Relaxed structures from a DFT study of atomic Al adsorbed on Ir(111)

They can include metastable forms and reference structures, such as a clean host or a free molecule. Learned potentials proposed many of the starting structures, and made any amorphous part.

A slab (AlIr96), relaxed in rev-vdW-DF2 with the first 64 atoms held:
97
Lattice="10.9144 0 0 -5.4572 9.4522 0 0 0 25" pbc="T T F"
Ir 1.364 0.788 6
Ir 4.093 0.788 6
Ir 6.822 0.788 6
Ir 9.55 0.788 6
Ir 0 3.151 6
Ir 2.729 3.151 6
Ir 5.457 3.151 6
Ir 8.186 3.151 6
Ir -1.364 5.514 6
Ir 1.364 5.514 6
Ir 4.093 5.514 6
Ir 6.822 5.514 6
Ir -2.729 7.877 6
Ir 0 7.877 6
Ir 2.729 7.877 6
Ir 5.457 7.877 6
Ir 0 0 8.228
Ir 2.729 0 8.228
Ir 5.457 0 8.228
Ir 8.186 0 8.228
Ir -1.364 2.363 8.228
Ir 1.364 2.363 8.228
Ir 4.093 2.363 8.228
Ir 6.822 2.363 8.228
Ir -2.729 4.726 8.228
Ir 0 4.726 8.228
Ir 2.729 4.726 8.228
Ir 5.457 4.726 8.228
Ir -4.093 7.089 8.228
Ir -1.364 7.089 8.228
Ir 1.364 7.089 8.228
Ir 4.093 7.089 8.228
Ir 0 1.575 10.456
Ir 2.729 1.575 10.456
Ir 5.457 1.575 10.456
Ir 8.186 1.575 10.456
Ir -1.364 3.938 10.456
Ir 1.364 3.938 10.456
Ir 4.093 3.938 10.456
Ir 6.822 3.938 10.456
Ir -2.729 6.301 10.456
Ir 0 6.301 10.456
Ir 2.729 6.301 10.456
Ir 5.457 6.301 10.456
Ir -4.093 8.665 10.456
Ir -1.364 8.665 10.456
Ir 1.364 8.665 10.456
Ir 4.093 8.665 10.456
Ir 1.364 0.788 12.684
Ir 4.093 0.788 12.684
Ir 6.822 0.788 12.684
Ir 9.55 0.788 12.684
Ir 0 3.151 12.684
Ir 2.729 3.151 12.684
Ir 5.457 3.151 12.684
Ir 8.186 3.151 12.684
Ir -1.364 5.514 12.684
Ir 1.364 5.514 12.684
Ir 4.093 5.514 12.684
Ir 6.822 5.514 12.684
Ir -2.729 7.877 12.684
Ir 0 7.877 12.684
Ir 2.729 7.877 12.684
Ir 5.457 7.877 12.684
Ir -1.361 2.361 14.903
Ir 1.369 2.367 14.902
Ir 4.1 2.361 14.904
Ir 6.826 2.357 14.896
Ir -2.721 4.725 14.896
Ir 0.017 4.733 14.906
Ir 2.727 4.732 14.902
Ir 5.461 4.724 14.898
Ir -4.088 7.084 14.904
Ir -1.35 7.09 14.903
Ir 1.37 7.086 14.926
Ir 4.087 7.088 14.902
Ir -2.723 9.449 14.906
Ir 0.006 9.439 14.903
Ir 2.731 9.434 14.906
Ir 5.456 9.446 14.902
Ir 0.011 1.569 17.081
Ir 2.74 1.571 17.082
Ir 5.469 1.579 17.081
Ir 8.202 1.579 17.084
Ir -1.359 3.923 17.084
Ir 1.377 3.911 17.082
Ir 4.111 3.921 17.084
Ir 6.837 3.929 17.078
Ir 2.819 6.249 17.133
Ir -2.725 6.29 17.081
Ir -0.06 6.258 17.132
Ir 5.481 6.294 17.084
Ir -4.084 8.657 17.082
Ir -1.373 8.669 17.081
Ir 1.372 8.738 17.132
Ir 4.123 8.667 17.082
Al 1.389 7.075 18.948

A slab (AlIr96), relaxed in rev-vdW-DF2 with the first 64 atoms held:
97
Lattice="10.9144 0 0 -5.4572 9.4522 0 0 0 25" pbc="T T F"
Ir 1.364 0.788 6
Ir 4.093 0.788 6
Ir 6.822 0.788 6
Ir 9.55 0.788 6
Ir 0 3.151 6
Ir 2.729 3.151 6
Ir 5.457 3.151 6
Ir 8.186 3.151 6
Ir -1.364 5.514 6
Ir 1.364 5.514 6
Ir 4.093 5.514 6
Ir 6.822 5.514 6
Ir -2.729 7.877 6
Ir 0 7.877 6
Ir 2.729 7.877 6
Ir 5.457 7.877 6
Ir 0 0 8.228
Ir 2.729 0 8.228
Ir 5.457 0 8.228
Ir 8.186 0 8.228
Ir -1.364 2.363 8.228
Ir 1.364 2.363 8.228
Ir 4.093 2.363 8.228
Ir 6.822 2.363 8.228
Ir -2.729 4.726 8.228
Ir 0 4.726 8.228
Ir 2.729 4.726 8.228
Ir 5.457 4.726 8.228
Ir -4.093 7.089 8.228
Ir -1.364 7.089 8.228
Ir 1.364 7.089 8.228
Ir 4.093 7.089 8.228
Ir 0 1.575 10.456
Ir 2.729 1.575 10.456
Ir 5.457 1.575 10.456
Ir 8.186 1.575 10.456
Ir -1.364 3.938 10.456
Ir 1.364 3.938 10.456
Ir 4.093 3.938 10.456
Ir 6.822 3.938 10.456
Ir -2.729 6.301 10.456
Ir 0 6.301 10.456
Ir 2.729 6.301 10.456
Ir 5.457 6.301 10.456
Ir -4.093 8.665 10.456
Ir -1.364 8.665 10.456
Ir 1.364 8.665 10.456
Ir 4.093 8.665 10.456
Ir 1.364 0.788 12.684
Ir 4.093 0.788 12.684
Ir 6.822 0.788 12.684
Ir 9.55 0.788 12.684
Ir 0 3.151 12.684
Ir 2.729 3.151 12.684
Ir 5.457 3.151 12.684
Ir 8.186 3.151 12.684
Ir -1.364 5.514 12.684
Ir 1.364 5.514 12.684
Ir 4.093 5.514 12.684
Ir 6.822 5.514 12.684
Ir -2.729 7.877 12.684
Ir 0 7.877 12.684
Ir 2.729 7.877 12.684
Ir 5.457 7.877 12.684
Ir 2.739 0.004 14.903
Ir 8.187 0.003 14.903
Ir 1.377 2.361 14.903
Ir 4.108 2.366 14.917
Ir 6.818 2.365 14.915
Ir 9.548 2.361 14.903
Ir -2.724 4.721 14.886
Ir 0.003 4.723 14.903
Ir 2.73 4.726 14.89
Ir 5.462 4.711 14.917
Ir -1.36 7.087 14.902
Ir 1.369 7.088 14.903
Ir 4.101 7.079 14.903
Ir 6.823 7.078 14.903
Ir -5.452 9.449 14.897
Ir 0.007 9.451 14.886
Ir 5.472 1.524 17.138
Ir 0.014 1.568 17.08
Ir 2.719 1.556 17.087
Ir 8.22 1.556 17.089
Ir -1.347 3.933 17.08
Ir 1.371 3.932 17.078
Ir 4.065 3.955 17.142
Ir 6.873 3.952 17.138
Ir -2.712 6.296 17.078
Ir 0.009 6.297 17.082
Ir 2.738 6.299 17.078
Ir 5.47 6.32 17.087
Ir -4.078 8.656 17.083
Ir -1.352 8.653 17.078
Ir 1.378 8.652 17.08
Ir 4.107 8.656 17.08
Al 5.467 3.145 19.012
